Relaxed structures from a DFT study of the etch step (*Si)GeCl3 + HCl(g) → *SiH + GeCl4(g) (HCl breaking the last Ge-Si back bond; once the site has reacted with 2 Cl2) on Si0.5Ge0.5(100)-(2×1), with one Cl on each dimer atom

They can include metastable forms and reference structures, such as a clean host or a free molecule. Learned potentials proposed many of the starting structures, and made any amorphous part.

A slab (Cl13Ge28H17Si28), relaxed in r2SCAN+rVV10 with the first 32 atoms held:
86
Lattice="11.0667 0 0 0 11.0667 0 0 0 30" pbc="T T F"
H 3.596 0.844 6.008
H 9.13 0.837 6.005
H 4.705 1.918 6.013
H 10.255 1.961 6.027
H 0.814 3.578 6.035
H 6.37 3.603 6.013
H 1.926 4.693 6.019
H 7.489 4.716 6.039
H 9.122 6.337 6.039
H 3.593 6.367 6
H 4.722 7.495 6.027
H 10.248 7.492 6.04
H 0.82 9.111 6.042
H 6.348 9.117 6.04
H 1.931 10.231 6.012
H 7.464 10.232 6.009
Ge 2.767 0 6.954
Ge 8.3 0 6.954
Si 0 2.767 6.954
Ge 5.533 2.767 6.954
Ge 2.767 5.533 6.954
Si 8.3 5.533 6.954
Si 0 8.3 6.954
Si 5.533 8.3 6.954
Si 1.383 1.383 8.337
Ge 6.917 1.383 8.337
Si 4.15 4.15 8.337
Ge 9.683 4.15 8.337
Si 1.383 6.917 8.337
Si 6.917 6.917 8.337
Ge 4.15 9.683 8.337
Ge 9.683 9.683 8.337
Si 2.737 2.805 9.661
Si 0.046 5.534 9.71
Ge 5.545 5.515 9.701
Ge 2.671 8.319 9.723
Si 8.273 8.307 9.685
Si 5.586 11.036 9.709
Ge 11.062 0.021 9.755
Ge 8.335 2.745 9.808
Ge 4.168 1.396 10.948
Ge 9.698 6.964 11.031
Si 1.356 4.115 11.101
Si 6.974 4.217 11.102
Ge 4.06 6.883 11.067
Si 1.34 9.71 11.146
Si 9.706 1.328 11.221
Ge 6.954 9.662 11.181
Si 2.81 0.023 12.322
Ge 5.601 2.761 12.36
Si 8.345 5.624 12.427
Si 5.417 8.259 12.396
Si 0.046 2.7 12.493
Ge 2.713 5.484 12.56
Ge 10.992 8.349 12.587
Ge 8.404 11.016 12.765
Si 6.721 6.828 13.69
Si 4.133 9.737 13.711
Si 1.55 1.364 13.771
Ge 9.669 4.122 13.77
Ge 4.224 4.082 13.862
Ge 6.875 1.413 13.975
Ge 1.333 6.945 13.975
Si 9.904 9.759 14.277
Si 5.037 0.375 15.047
Cl 6.987 8.437 15.022
Ge 3.402 2.18 15.085
Ge 7.752 3.377 15.135
Si 5.992 5.078 15.057
Ge 2.397 8.846 15.088
Si 10.934 5.51 15.186
Si 0.807 10.733 15.155
Cl 9.305 6.393 16.103
Cl 0.908 4.495 16.598
Ge 9.25 9.279 16.665
Cl 5.6 5.717 16.949
Cl 8.756 0.301 16.975
Cl 0.924 0.595 16.983
Cl 3.193 8.248 17.001
Cl 5.382 10.901 16.981
Cl 3.465 2.716 17.188
Cl 8.232 3.32 17.236
Cl 11.056 8.694 17.716
Cl 7.813 8.432 18.082
H 9.17 6.688 19.223
Cl 9.758 5.677 19.759

A slab (Cl13Ge28H17Si28), relaxed in r2SCAN+rVV10 with the first 32 atoms held:
86
Lattice="11.0667 0 0 0 11.0667 0 0 0 30" pbc="T T F"
H 3.596 0.844 6.008
H 9.13 0.837 6.005
H 4.705 1.918 6.013
H 10.255 1.961 6.027
H 0.814 3.578 6.035
H 6.37 3.603 6.013
H 1.926 4.693 6.019
H 7.489 4.716 6.039
H 9.122 6.337 6.039
H 3.593 6.367 6
H 4.722 7.495 6.027
H 10.248 7.492 6.04
H 0.82 9.111 6.042
H 6.348 9.117 6.04
H 1.931 10.231 6.012
H 7.464 10.232 6.009
Ge 2.767 0 6.954
Ge 8.3 0 6.954
Si 0 2.767 6.954
Ge 5.533 2.767 6.954
Ge 2.767 5.533 6.954
Si 8.3 5.533 6.954
Si 0 8.3 6.954
Si 5.533 8.3 6.954
Si 1.383 1.383 8.337
Ge 6.917 1.383 8.337
Si 4.15 4.15 8.337
Ge 9.683 4.15 8.337
Si 1.383 6.917 8.337
Si 6.917 6.917 8.337
Ge 4.15 9.683 8.337
Ge 9.683 9.683 8.337
Si 2.736 2.805 9.661
Si 0.046 5.534 9.71
Ge 5.543 5.516 9.7
Ge 2.669 8.32 9.723
Si 8.274 8.307 9.686
Si 5.587 11.036 9.708
Ge 11.063 0.021 9.757
Ge 8.335 2.743 9.807
Ge 4.169 1.395 10.946
Ge 9.701 6.964 11.033
Si 1.354 4.114 11.101
Si 6.974 4.216 11.098
Ge 4.058 6.885 11.065
Si 1.339 9.71 11.15
Si 9.706 1.328 11.223
Ge 6.958 9.664 11.181
Si 2.812 0.024 12.322
Ge 5.6 2.763 12.356
Si 8.343 5.622 12.425
Si 5.418 8.261 12.39
Si 0.046 2.701 12.497
Ge 2.71 5.483 12.558
Ge 10.989 8.349 12.593
Ge 8.409 11.016 12.769
Si 6.721 6.829 13.68
Si 4.138 9.737 13.709
Si 1.552 1.365 13.772
Ge 9.668 4.127 13.776
Ge 4.22 4.079 13.858
Ge 6.873 1.413 13.97
Ge 1.333 6.943 13.977
Si 9.904 9.757 14.29
Si 5.039 0.376 15.048
Si 5.981 5.088 15.048
Cl 7.004 8.431 15.01
Ge 3.404 2.18 15.088
Ge 7.737 3.385 15.126
Ge 2.404 8.843 15.082
Si 0.817 10.726 15.15
Si 10.931 5.513 15.193
Cl 9.321 6.382 16.151
Cl 0.909 4.467 16.585
Ge 9.258 9.293 16.682
Cl 5.584 5.738 16.935
Cl 8.798 0.34 16.954
Cl 0.973 0.574 16.982
Cl 3.2 8.262 16.999
Cl 5.403 10.909 16.978
Cl 3.477 2.724 17.187
Cl 8.151 3.334 17.26
Cl 11.065 8.704 17.722
Cl 7.808 8.477 18.066
H 10.166 2.53 18.641
Cl 10.956 2.599 19.652

A slab (Cl13Ge28H17Si28), relaxed in r2SCAN+rVV10 with the first 32 atoms held:
86
Lattice="11.0667 0 0 0 11.0667 0 0 0 30" pbc="T T F"
H 3.596 0.844 6.008
H 9.13 0.837 6.005
H 4.705 1.918 6.013
H 10.255 1.961 6.027
H 0.814 3.578 6.035
H 6.37 3.603 6.013
H 1.926 4.693 6.019
H 7.489 4.716 6.039
H 9.122 6.337 6.039
H 3.593 6.367 6
H 4.722 7.495 6.027
H 10.248 7.492 6.04
H 0.82 9.111 6.042
H 6.348 9.117 6.04
H 1.931 10.231 6.012
H 7.464 10.232 6.009
Ge 2.767 0 6.954
Ge 8.3 0 6.954
Si 0 2.767 6.954
Ge 5.533 2.767 6.954
Ge 2.767 5.533 6.954
Si 8.3 5.533 6.954
Si 0 8.3 6.954
Si 5.533 8.3 6.954
Si 1.383 1.383 8.337
Ge 6.917 1.383 8.337
Si 4.15 4.15 8.337
Ge 9.683 4.15 8.337
Si 1.383 6.917 8.337
Si 6.917 6.917 8.337
Ge 4.15 9.683 8.337
Ge 9.683 9.683 8.337
Ge 0.013 0.027 9.748
Si 2.727 2.809 9.678
Si 0.065 5.495 9.695
Ge 5.545 5.524 9.713
Ge 2.738 8.279 9.743
Si 8.25 8.308 9.673
Si 5.531 11.065 9.709
Ge 8.329 2.76 9.786
Ge 9.673 6.897 10.942
Ge 4.097 1.382 11.012
Si 6.937 4.18 11.098
Si 1.377 9.687 11.093
Ge 6.886 9.67 11.136
Si 9.754 1.419 11.175
Si 1.384 4.126 11.152
Ge 4.139 6.874 11.185
Ge 5.529 2.785 12.393
Si 8.353 5.561 12.38
Ge 11.052 8.231 12.397
Si 2.76 11.03 12.397
Ge 8.341 0.043 12.53
Si 0.066 2.732 12.578
Ge 2.718 5.505 12.649
Si 5.448 8.331 12.563
Si 6.907 6.868 13.699
Si 9.809 9.701 13.761
Si 1.428 1.228 13.877
Ge 6.864 1.415 13.904
Ge 9.695 4.213 13.861
Si 3.976 9.661 13.865
Ge 4.222 4.085 14.008
Ge 1.394 7.08 14.015
Cl 8.15 8.432 14.841
Si 5.099 0.284 15.017
Ge 7.8 3.321 15.135
Si 6.105 5.125 15.141
Si 0.557 10.444 15.137
Ge 3.376 2.022 15.15
Si 11.059 5.6 15.248
Ge 2.392 8.779 15.559
Cl 1.227 4.33 16.286
Cl 9.95 6.514 16.718
Cl 5.687 10.731 16.884
Cl 10.872 0.077 16.952
Cl 5.742 5.781 17.045
Cl 8.322 2.875 17.184
Cl 3.128 2.1 17.31
H 9.279 9.604 18.242
Cl 2.812 7.497 18.673
Cl 8.278 8.95 18.714
Cl 3.366 4.397 20.097
Ge 3.565 6.483 20.378
Cl 5.614 6.967 20.611
Cl 2.486 7.089 22.093

A slab (Cl9Ge27H17Si28), relaxed in r2SCAN+rVV10 with the first 32 atoms held:
81
Lattice="11.0667 0 0 0 11.0667 0 0 0 30" pbc="T T F"
H 3.596 0.844 6.008
H 9.13 0.837 6.005
H 4.705 1.918 6.013
H 10.255 1.961 6.027
H 0.814 3.578 6.035
H 6.37 3.603 6.013
H 1.926 4.693 6.019
H 7.489 4.716 6.039
H 9.122 6.337 6.039
H 3.593 6.367 6
H 4.722 7.495 6.027
H 10.248 7.492 6.04
H 0.82 9.111 6.042
H 6.348 9.117 6.04
H 1.931 10.231 6.012
H 7.464 10.232 6.009
Ge 2.767 0 6.954
Ge 8.3 0 6.954
Si 0 2.767 6.954
Ge 5.533 2.767 6.954
Ge 2.767 5.533 6.954
Si 8.3 5.533 6.954
Si 0 8.3 6.954
Si 5.533 8.3 6.954
Si 1.383 1.383 8.337
Ge 6.917 1.383 8.337
Si 4.15 4.15 8.337
Ge 9.683 4.15 8.337
Si 1.383 6.917 8.337
Si 6.917 6.917 8.337
Ge 4.15 9.683 8.337
Ge 9.683 9.683 8.337
Ge 0.005 0.04 9.748
Si 2.726 2.804 9.669
Si 0.043 5.509 9.705
Ge 5.553 5.518 9.714
Ge 2.735 8.284 9.715
Si 8.261 8.298 9.677
Si 5.551 11.04 9.708
Ge 8.318 2.784 9.81
Ge 4.127 1.384 10.978
Ge 9.661 6.908 10.996
Si 1.357 4.113 11.124
Ge 4.115 6.875 11.138
Si 1.407 9.703 11.058
Si 9.719 1.401 11.19
Si 6.957 4.238 11.154
Ge 6.902 9.641 11.151
Ge 5.547 2.768 12.373
Ge 0.006 8.308 12.356
Si 2.775 11.065 12.373
Si 8.307 5.67 12.516
Si 5.451 8.254 12.529
Si 0.032 2.747 12.564
Ge 2.732 5.461 12.59
Ge 8.368 11.048 12.57
Si 1.461 1.3 13.85
Si 4.104 9.724 13.796
Si 9.854 9.684 13.832
Ge 6.876 1.385 13.882
Ge 9.657 4.21 13.869
Si 6.713 6.833 13.919
Ge 1.315 6.966 13.901
Ge 4.166 4.003 13.956
H 9.138 8.774 14.741
Si 5.102 0.348 15.062
Ge 3.345 2.04 15.146
Ge 7.77 3.28 15.132
Si 5.963 4.96 15.14
Ge 2.266 8.875 15.087
Si 0.518 10.618 15.068
Si 10.981 5.614 15.256
Cl 6.983 8.159 15.511
Cl 1.136 4.445 16.403
Cl 9.81 6.693 16.541
Cl 11.01 0.04 16.976
Cl 5.643 10.922 16.976
Cl 5.497 5.429 17.075
Cl 2.792 8.358 17.12
Cl 8.336 2.838 17.171
Cl 3.076 2.194 17.294
